Relaxed crystal structures

Sc6V13C18 (R-3), relaxed in r2SCAN:
{"group": "R-3", "cell": {"a": 13.179, "c": 7.4}, "sites": [["Sc", "18f", 0.1272, 0.1453, 0.1732], ["V", "3b", 0, 0, 0.5], ["V", "18f", 0.1578, 0.8933, 0.4989], ["V", "18f", 0.4208, 0.0537, 0.4988], ["C", "18f", 0.1638, 0.8914, 0], ["C", "18f", 0.1461, 0.0189, 0.3452], ["C", "18f", 0.4172, 0.0485, -0.0069]]}

Ti2V4C5 (C2/m), relaxed in r2SCAN:
{"group": "C2/m", "cell": {"a": 5.165, "b": 8.892, "c": 15.467, "beta": 109.58}, "sites": [["Ti", "4i", 0.7456, 0, 0.0931], ["Ti", "8j", 0.2621, 0.1739, 0.0875], ["V", "4i", 0.2797, 0, 0.2514], ["V", "8j", 0.7374, 0.1814, 0.2535], ["V", "4i", 0.7302, 0, 0.4256], ["V", "8j", 0.269, 0.1825, 0.4198], ["C", "4g", 0, 0.3333, 0], ["C", "4i", 0.0111, 0.5, 0.1753], ["C", "8j", 0.0076, 0.1657, 0.175], ["C", "8j", 0.005, 0.3333, 0.3376], ["C", "2d", 0, 0.5, 0.5], ["C", "4h", 0, 0.1635, 0.5]]}

Ti6C5H (C2/m), relaxed in r2SCAN:
{"group": "C2/m", "cell": {"a": 5.323, "b": 9.179, "c": 5.304, "beta": 109.6}, "sites": [["Ti", "4i", 0.736, 0, 0.2653], ["Ti", "8j", 0.263, 0.1764, 0.2554], ["C", "4g", 0, 0.3326, 0], ["C", "2d", 0, 0.5, 0.5], ["C", "4h", 0, 0.1658, 0.5], ["H", "2a", 0, 0, 0]]}

ScV5C5 (P2/m), relaxed in r2SCAN:
{"group": "P2/m", "cell": {"a": 8.475, "b": 8.925, "c": 9.916, "beta": 115.53}, "sites": [["Sc", "2m", 0.2564, 0, -0.0001], ["Sc", "4o", 0.0816, 0.175, 0.1705], ["V", "4o", 0.2518, 0.3284, 0.0081], ["V", "2n", 0.1108, 0.5, 0.1773], ["V", "4o", 0.585, 0.1847, 0.1587], ["V", "2n", 0.5629, 0.5, 0.1672], ["V", "2m", 0.4024, 0, 0.343], ["V", "4o", 0.4233, 0.3226, 0.3287], ["V", "2m", 0.9407, 0, 0.3426], ["V", "4o", 0.9142, 0.3208, 0.3438], ["V", "4o", 0.2542, 0.1865, 0.4948], ["V", "2n", 0.2301, 0.5, 0.5063], ["C", "2i", 0, 0.3491, 0], ["C", "1d", 0.5, 0, 0], ["C", "2j", 0.5, 0.3376, 0], ["C", "4o", 0.3474, 0.1729, 0.1752], ["C", "2n", 0.336, 0.5, 0.1709], ["C", "4o", 0.8277, 0.1755, 0.1746], ["C", "2m", 0.1762, 0, 0.3505], ["C", "4o", 0.1728, 0.3419, 0.3431], ["C", "4o", 0.6667, 0.335, 0.3316], ["C", "2l", 0.5, 0.1706, 0.5], ["C", "2k", 0, 0.1663, 0.5], ["C", "1f", 0, 0.5, 0.5]]}

Sc3V15C13 (P2/m), relaxed in r2SCAN:
{"group": "P2/m", "cell": {"a": 8.412, "b": 8.89, "c": 9.818, "beta": 115.61}, "sites": [["Sc", "2m", 0.2494, 0, 0.0002], ["Sc", "4o", 0.0832, 0.1732, 0.1715], ["V", "4o", 0.257, 0.3287, 0.0079], ["V", "2n", 0.1044, 0.5, 0.168], ["V", "4o", 0.5818, 0.1728, 0.1558], ["V", "2n", 0.568, 0.5, 0.1593], ["V", "2m", 0.4115, 0, 0.3416], ["V", "4o", 0.413, 0.3294, 0.3358], ["V", "2m", 0.9291, 0, 0.3412], ["V", "4o", 0.9297, 0.3279, 0.3439], ["V", "4o", 0.2547, 0.1724, 0.4996], ["V", "2n", 0.2368, 0.5, 0.5034], ["C", "2i", 0, 0.3479, 0], ["C", "1d", 0.5, 0, 0], ["C", "2j", 0.5, 0.3385, 0], ["C", "4o", 0.3511, 0.1763, 0.1784], ["C", "2n", 0.3422, 0.5, 0.1727], ["C", "4o", 0.8262, 0.1789, 0.1768], ["C", "2m", 0.1785, 0, 0.3549], ["C", "4o", 0.1753, 0.3406, 0.3491], ["C", "2l", 0.5, 0.1705, 0.5], ["C", "2k", 0, 0.1688, 0.5], ["C", "1f", 0, 0.5, 0.5]]}

ScVC (C2/m), relaxed in r2SCAN:
{"group": "C2/m", "cell": {"a": 9.85, "b": 3.136, "c": 5.456, "beta": 101.88}, "sites": [["Sc", "4i", 0.379, 0, 0.1482], ["V", "4i", 0.142, 0, 0.3923], ["C", "4i", 0.2681, 0, 0.7378]]}

Lu6V36C35 (C2/m), relaxed in r2SCAN:
{"group": "C2/m", "cell": {"a": 19.675, "b": 8.988, "c": 9.974, "beta": 114.22}, "sites": [["Lu", "4i", 0.1134, 0, 0.1885], ["Lu", "8j", 0.0351, 0.1751, 0.8878], ["V", "4i", 0.2584, 0, 0.7631], ["V", "4i", 0.4011, 0, 0.3434], ["V", "4i", 0.5496, 0, 0.9007], ["V", "4i", 0.6853, 0, 0.4737], ["V", "4i", 0.826, 0, 0.06], ["V", "4i", 0.9747, 0, 0.611], ["V", "8j", 0.18, 0.1856, 0.4602], ["V", "8j", 0.317, 0.1763, 0.0254], ["V", "8j", 0.4629, 0.1794, 0.5929], ["V", "8j", 0.6104, 0.1683, 0.1738], ["V", "8j", 0.7469, 0.1849, 0.7366], ["V", "8j", 0.8902, 0.1876, 0.3144], ["C", "4g", 0, 0.3562, 0], ["C", "8j", 0.1427, 0.3355, 0.5684], ["C", "8j", 0.2862, 0.3321, 0.1466], ["C", "8j", 0.076, 0.179, 0.3033], ["C", "2d", 0, 0.5, 0.5], ["C", "4h", 0, 0.1667, 0.5], ["C", "4i", 0.2205, 0, 0.3692], ["C", "8j", 0.2148, 0.3372, 0.3574], ["C", "4i", 0.3544, 0, 0.9306], ["C", "8j", 0.1526, 0.176, 0.076], ["C", "4i", 0.0767, 0, 0.7705], ["C", "8j", 0.0754, 0.3436, 0.7789]]}

Sc6V24C25 (C2/m), relaxed in r2SCAN:
{"group": "C2/m", "cell": {"a": 13.078, "b": 8.961, "c": 9.965, "beta": 102.26}, "sites": [["Sc", "4i", 0.1557, 0, 0.9463], ["Sc", "8j", 0.0479, 0.1737, 0.1539], ["V", "4i", 0.7586, 0, 0.7363], ["V", "4i", 0.3633, 0, 0.541], ["V", "4i", 0.9648, 0, 0.3555], ["V", "4i", 0.5624, 0, 0.158], ["V", "8j", 0.6494, 0.1725, 0.9601], ["V", "8j", 0.2484, 0.1805, 0.7545], ["V", "8j", 0.8479, 0.186, 0.5568], ["V", "8j", 0.4483, 0.1806, 0.3616], ["C", "4g", 0, 0.348, 0], ["C", "8j", 0.1037, 0.1741, 0.7891], ["C", "8j", 0.2003, 0.333, 0.5989], ["C", "4i", 0.3042, 0, 0.8923], ["C", "8j", 0.2075, 0.1718, 0.1056], ["C", "4i", 0.1052, 0, 0.3152], ["C", "8j", 0.1017, 0.3415, 0.3091], ["C", "2d", 0, 0.5, 0.5], ["C", "4h", 0, 0.1658, 0.5]]}

Sc6V24C25 (P4/m), relaxed in r2SCAN:
{"group": "P4/m", "cell": {"a": 6.785, "c": 12.318}, "sites": [["Sc", "2g", 0, 0, 0.1749], ["Sc", "1b", 0, 0, 0.5], ["Sc", "1c", 0.5, 0.5, 0], ["Sc", "2h", 0.5, 0.5, 0.3324], ["V", "4j", 0.3001, 0.1091, 0], ["V", "8l", 0.3291, 0.119, 0.3336], ["V", "8l", 0.8264, 0.6139, 0.1658], ["V", "4k", 0.8277, 0.6186, 0.5], ["C", "1a", 0, 0, 0], ["C", "8l", 0.3112, 0.1051, 0.1676], ["C", "4k", 0.3105, 0.1059, 0.5], ["C", "4j", 0.8106, 0.6024, 0], ["C", "8l", 0.8101, 0.6066, 0.3336]]}

Sc6V24C25 (Cm), relaxed in r2SCAN:
{"group": "Cm", "cell": {"a": 12.821, "b": 9.039, "c": 9.989, "beta": 101.04}, "sites": [["Sc", "2a", 0.149, 0, 0.95], ["Sc", "2a", 0.7509, 0, 0.7478], ["Sc", "2a", 0.3524, 0, 0.5493], ["Sc", "2a", 0.9526, 0, 0.3515], ["Sc", "2a", 0.5519, 0, 0.1501], ["Sc", "2a", 0.8593, 0, 0.0469], ["V", "2a", 0.444, 0, 0.8509], ["V", "2a", 0.0429, 0, 0.6513], ["V", "2a", 0.6443, 0, 0.4517], ["V", "2a", 0.2435, 0, 0.252], ["V", "4b", 0.0529, 0.1852, 0.1622], ["V", "4b", 0.6528, 0.1798, 0.9607], ["V", "4b", 0.2508, 0.1759, 0.7572], ["V", "4b", 0.852, 0.1821, 0.5603], ["V", "4b", 0.4532, 0.1785, 0.3631], ["V", "4b", 0.9548, 0.1827, 0.838], ["V", "4b", 0.5559, 0.1806, 0.6394], ["V", "4b", 0.1557, 0.1801, 0.4389], ["V", "4b", 0.7572, 0.1792, 0.2384], ["V", "4b", 0.3541, 0.1741, 0.0375], ["C", "4b", 0.002, 0.3284, -0.0071], ["C", "4b", 0.6012, 0.3269, 0.793], ["C", "4b", 0.2018, 0.326, 0.5933], ["C", "4b", 0.802, 0.3274, 0.394], ["C", "4b", 0.4043, 0.3172, 0.1994], ["C", "2a", 0.3049, 0, 0.8963], ["C", "2a", 0.9059, 0, 0.6973], ["C", "2a", 0.5075, 0, 0.4994], ["C", "2a", 0.1064, 0, 0.297], ["C", "2a", 0.7049, 0, 0.0982], ["C", "4b", 0.3028, 0.32, 0.8984], ["C", "4b", 0.9053, 0.3312, 0.7038], ["C", "4b", 0.5051, 0.3297, 0.505], ["C", "4b", 0.1062, 0.3317, 0.306], ["C", "4b", 0.7049, 0.3298, 0.1049]]}

Sc6V24C25 (P1), relaxed in r2SCAN:
{"group": "P1", "cell": {"a": 7.963, "b": 7.983, "c": 9.928, "alpha": 79.69, "beta": 78.99, "gamma": 68.22}, "sites": [["Sc", "1a", 0, 0, 0], ["Sc", "1a", 0.0136, 0.3702, 0.9109], ["Sc", "1a", 0.4085, 0.7744, 0.7134], ["Sc", "1a", 0.4883, 0.4968, 0.5117], ["Sc", "1a", 0.6228, 0.965, 0.1115], ["Sc", "1a", 0.8938, 0.8943, 0.3093], ["V", "1a", 0.0348, 0.7264, 0.7948], ["V", "1a", 0.062, 0.123, 0.6952], ["V", "1a", 0.1352, 0.451, 0.6164], ["V", "1a", 0.1733, 0.8507, 0.5054], ["V", "1a", 0.1757, 0.218, 0.4144], ["V", "1a", 0.2456, 0.5404, 0.2995], ["V", "1a", 0.2538, 0.9097, 0.2006], ["V", "1a", 0.2794, 0.3185, 0.0975], ["V", "1a", 0.3497, 0.6442, 0.0174], ["V", "1a", 0.3683, 0.0592, 0.9066], ["V", "1a", 0.3683, 0.4243, 0.8156], ["V", "1a", 0.4367, 0.127, 0.5959], ["V", "1a", 0.547, 0.8463, 0.4179], ["V", "1a", 0.5789, 0.6113, 0.2174], ["V", "1a", 0.5824, 0.2465, 0.3054], ["V", "1a", 0.6471, 0.3205, 0.9948], ["V", "1a", 0.6689, 0.7204, 0.8977], ["V", "1a", 0.7367, 0.0519, 0.8151], ["V", "1a", 0.7663, 0.4597, 0.7024], ["V", "1a", 0.7691, 0.8298, 0.6156], ["V", "1a", 0.8403, 0.1529, 0.4966], ["V", "1a", 0.852, 0.5145, 0.3972], ["V", "1a", 0.9556, 0.2454, 0.2149], ["V", "1a", 0.9762, 0.6419, 0.1104], ["C", "1a", 0.0549, 0.0503, 0.3566], ["C", "1a", 0.0807, 0.4142, 0.2551], ["C", "1a", 0.1248, 0.7671, 0.1559], ["C", "1a", 0.1593, 0.1477, 0.0632], ["C", "1a", 0.1748, 0.5285, 0.9572], ["C", "1a", 0.2423, 0.2508, 0.7529], ["C", "1a", 0.255, 0.6191, 0.6579], ["C", "1a", 0.3028, 0.994, 0.5476], ["C", "1a", 0.3346, 0.3457, 0.455], ["C", "1a", 0.3741, 0.7211, 0.354], ["C", "1a", 0.451, 0.4426, 0.1569], ["C", "1a", 0.4736, 0.8074, 0.0559], ["C", "1a", 0.5046, 0.1954, 0.9482], ["C", "1a", 0.5434, 0.5455, 0.8578], ["C", "1a", 0.5712, 0.9324, 0.757], ["C", "1a", 0.6531, 0.6567, 0.5543], ["C", "1a", 0.6664, 0.0254, 0.4593], ["C", "1a", 0.721, 0.3776, 0.3494], ["C", "1a", 0.7438, 0.7325, 0.2599], ["C", "1a", 0.7769, 0.1358, 0.1558], ["C", "1a", 0.8395, 0.8422, 0.9505], ["C", "1a", 0.8603, 0.2227, 0.8446], ["C", "1a", 0.898, 0.5971, 0.7473], ["C", "1a", 0.9365, 0.9559, 0.6538], ["C", "1a", 0.9681, 0.3225, 0.5537]]}
